Relaxed structures: Fm-3m ScS(100) on Fm-3m TiN(100)

5 cells of ScS(100) on 8 of TiN(100), with [031] along [001]; the film is strained by +2.9% and +2.9% in the plane and −0.7% along its normal. The learned potential PET-MAD placed the film on the substrate, for up to three pairs of terminations. DFT then relaxed up to 6 Å on each side of the interface, with the rest of the substrate held and the rest of the film rigid, and the same atoms of each slab alone.

The interface (48 N, 25 S, 25 Sc and 48 Ti atoms), relaxed in r2SCAN+rVV10:
146
Lattice="5.9858 5.9858 0 -5.9858 5.9858 0 0 0 38.4" pbc="T T F"
N -2.991 2.993 7.421
N 0.001 2.993 7.421
N -5.984 5.985 7.421
N -2.992 5.985 7.421
N 0.001 5.985 7.421
N 2.994 5.985 7.421
N -2.992 8.978 7.421
N 0.001 8.978 7.421
Ti -1.496 4.487 7.603
Ti 1.496 4.487 7.603
Ti -4.489 7.48 7.603
Ti -1.496 7.48 7.603
Ti 1.496 7.48 7.603
Ti 4.489 7.48 7.603
Ti -1.496 10.473 7.603
Ti 1.496 10.473 7.603
Ti -0.002 2.991 9.604
Ti 2.991 2.991 9.604
N -1.497 4.488 9.584
N 1.496 4.488 9.584
Ti -2.995 5.984 9.604
Ti -0.002 5.984 9.604
Ti 2.991 5.984 9.604
Ti 5.984 5.984 9.604
N -4.49 7.481 9.584
N -1.497 7.481 9.584
N 1.496 7.481 9.584
N 4.489 7.481 9.584
Ti -0.002 8.977 9.604
Ti 2.991 8.977 9.604
N -1.497 10.473 9.584
N 1.496 10.473 9.584
Ti 1.494 1.496 11.685
N -0.001 2.992 11.714
N 2.992 2.992 11.714
Ti -1.499 4.489 11.685
Ti 1.494 4.489 11.685
Ti 4.487 4.489 11.685
N -2.993 5.984 11.714
N -0.001 5.984 11.714
N 2.992 5.984 11.714
N 5.985 5.984 11.714
Ti -1.499 7.482 11.685
Ti 1.494 7.482 11.685
Ti 4.487 7.482 11.685
N -0.001 8.977 11.714
N 2.992 8.977 11.714
Ti 1.494 10.475 11.685
N -1.488 1.497 13.804
N 1.495 1.496 13.843
Ti -2.993 3.009 13.816
Ti -0.006 2.988 13.843
Ti 2.989 2.996 13.843
N -4.492 4.498 13.804
N -1.498 4.489 13.782
N 1.496 4.479 13.804
N 4.488 4.489 13.782
Ti -2.99 5.989 13.843
Ti -0.002 5.968 13.816
Ti 3.009 5.984 13.816
N -1.508 7.48 13.804
N 1.495 7.482 13.752
Ti -0.019 8.979 13.816
Ti 0.002 11.967 13.843
Ti 1.494 7.482 15.831
Ti -1.462 1.515 15.943
N -3 2.999 15.903
Ti -4.509 4.525 15.943
Ti -1.497 4.49 15.896
Ti 1.513 4.454 15.943
Ti 4.489 4.489 15.895
N 0.004 5.979 15.903
N 2.998 5.991 15.903
Ti -1.532 7.463 15.943
N -0.007 8.973 15.903
N -0.003 0.013 15.97
Ti 1.495 1.496 16.04
N 0.012 2.995 15.97
N -3.007 5.984 15.97
N -2.992 8.966 15.97
Ti 0.052 5.986 17.881
Ti 2.992 6.038 17.88
N 1.496 7.482 17.892
Ti -0.001 8.926 17.881
Ti 2.939 8.978 17.88
N -1.497 4.489 17.973
N 4.489 4.489 17.973
Ti -0.029 3.072 18.069
Ti -2.966 5.905 18.069
Ti 5.905 5.957 18.069
Ti -2.914 9.007 18.069
N 1.549 4.545 18.15
N -1.441 7.429 18.15
N 4.433 7.536 18.15
N 1.442 10.419 18.15
N 1.496 1.496 18.254
Sc 1.821 4.971 20.39
Sc -1.015 7.158 20.39
Sc 4.009 7.808 20.39
Sc 1.172 9.995 20.39
Sc 1.497 1.497 20.472
S -0.131 3.492 20.634
S -2.861 5.487 20.634
S 5.487 5.855 20.634
S -2.494 9.111 20.633
S 1.497 7.483 20.701
S -2.105 2.63 23.149
S 2.631 5.1 23.148
S -0.885 6.35 23.148
S 0.366 9.866 23.148
S 1.498 1.497 23.191
Sc 0.238 3.882 23.186
Sc -3.228 5.097 23.186
Sc 5.099 6.224 23.186
Sc 1.499 7.483 23.189
Sc -2.102 8.743 23.185
Sc -2.093 2.694 25.764
S 0.301 3.892 25.764
S -3.29 5.089 25.764
Sc 2.696 5.089 25.764
Sc -0.896 6.286 25.764
S 5.09 6.286 25.764
Sc -4.487 7.483 25.764
S 1.498 7.483 25.764
S -2.093 8.68 25.764
Sc 0.301 9.877 25.764
S -2.093 2.691 28.295
S 2.695 5.085 28.295
S -0.896 6.282 28.295
S -4.488 7.48 28.295
S 0.301 9.874 28.295
Sc 0.304 3.891 28.363
Sc -3.287 5.088 28.363
Sc 5.093 6.285 28.363
Sc 1.501 7.482 28.363
Sc -2.09 8.679 28.363
Sc -2.093 2.691 30.747
Sc 2.695 5.085 30.747
Sc -0.896 6.282 30.747
Sc -4.487 7.479 30.747
Sc 0.301 9.874 30.747
S 0.302 3.888 31.019
S -3.29 5.085 31.019
S 5.09 6.282 31.019
S 1.499 7.479 31.019
S -2.093 8.677 31.019

The strained slab of Fm-3m ScS(100) alone (25 S and 25 Sc atoms), relaxed in r2SCAN+rVV10:
50
Lattice="5.9858 5.9858 0 -5.9858 5.9858 0 0 0 24" pbc="T T F"
S 0.308 3.894 6.696
S -3.283 5.091 6.696
S 5.097 6.288 6.696
S 1.505 7.485 6.696
S -2.086 8.683 6.696
Sc -2.085 2.696 7.006
Sc 2.702 5.09 7.006
Sc -0.89 6.288 7.006
Sc -4.481 7.485 7.006
Sc 0.308 9.881 7.006
Sc 0.309 3.894 9.346
Sc -3.282 5.093 9.346
Sc 5.098 6.29 9.346
Sc 1.506 7.487 9.346
Sc -2.086 8.684 9.346
S -2.085 2.698 9.462
S 2.703 5.092 9.462
S -0.888 6.29 9.462
S -4.48 7.487 9.462
S 0.309 9.881 9.462
Sc -2.085 2.701 12.004
S 0.309 3.898 12.004
S -3.282 5.096 12.004
Sc 2.704 5.096 12.004
Sc -0.888 6.293 12.004
S 5.098 6.293 12.004
Sc -4.479 7.49 12.004
S 1.506 7.49 12.004
S -2.085 8.687 12.004
Sc 0.309 9.884 12.004
S -2.085 2.698 14.535
S 2.703 5.092 14.535
S -0.888 6.289 14.535
S -4.48 7.486 14.535
S 0.309 9.881 14.535
Sc 0.312 3.897 14.603
Sc -3.279 5.095 14.603
Sc 5.101 6.292 14.603
Sc 1.509 7.489 14.603
Sc -2.082 8.686 14.603
Sc -2.085 2.698 16.987
Sc 2.704 5.092 16.987
Sc -0.888 6.289 16.987
Sc -4.479 7.486 16.987
Sc 0.309 9.88 16.987
S 0.31 3.895 17.259
S -3.282 5.092 17.259
S 5.099 6.289 17.259
S 1.507 7.486 17.259
S -2.084 8.684 17.259
